Relaxed surfaces of MoSe2Hg (P-6m2)

Miller indices refer to the conventional cell with roughly a = 3.3 Å, c = 9.5 Å. A slab's termination, or an adsorbate's site, needn't be the most stable one. Unless it was free, the lattice is the bulk crystal's, which may come from another functional.

A (0001) slab (2 Hg, 2 Mo and 4 Se atoms), relaxed in r2SCAN+rVV10 with the first 3 atoms held:
8
Lattice="3.3026 0 0 -1.6513 2.8601 0 0 0 30.4853" pbc="T T F"
Hg 0 0 13.699
Se 0 1.907 16.787
Mo 0 0 18.447
Se 0 1.907 7.286
Mo 0 0 8.943
Se 0 1.907 10.604
Se 0 1.907 20.107
Hg 0 0 23.167

A (0001) slab (4 Hg, 4 Mo and 8 Se atoms), relaxed in r2SCAN+rVV10:
16
Lattice="3.3026 0 0 0 5.7202 0 0 0 33.5733" pbc="T T F"
Hg 0 0.05 7.354
Se 0 1.899 10.374
Se 1.651 4.754 10.378
Mo 1.651 2.85 12.038
Mo 0 5.712 12.034
Se 0 1.896 13.697
Se 1.651 4.758 13.697
Hg 0 0.008 16.788
Hg 1.651 2.868 16.786
Se 0 1.898 19.877
Se 1.651 4.756 19.877
Mo 1.651 2.852 21.539
Mo 0 5.71 21.536
Se 0 1.894 23.195
Se 1.651 4.76 23.199
Hg 1.651 2.91 26.219
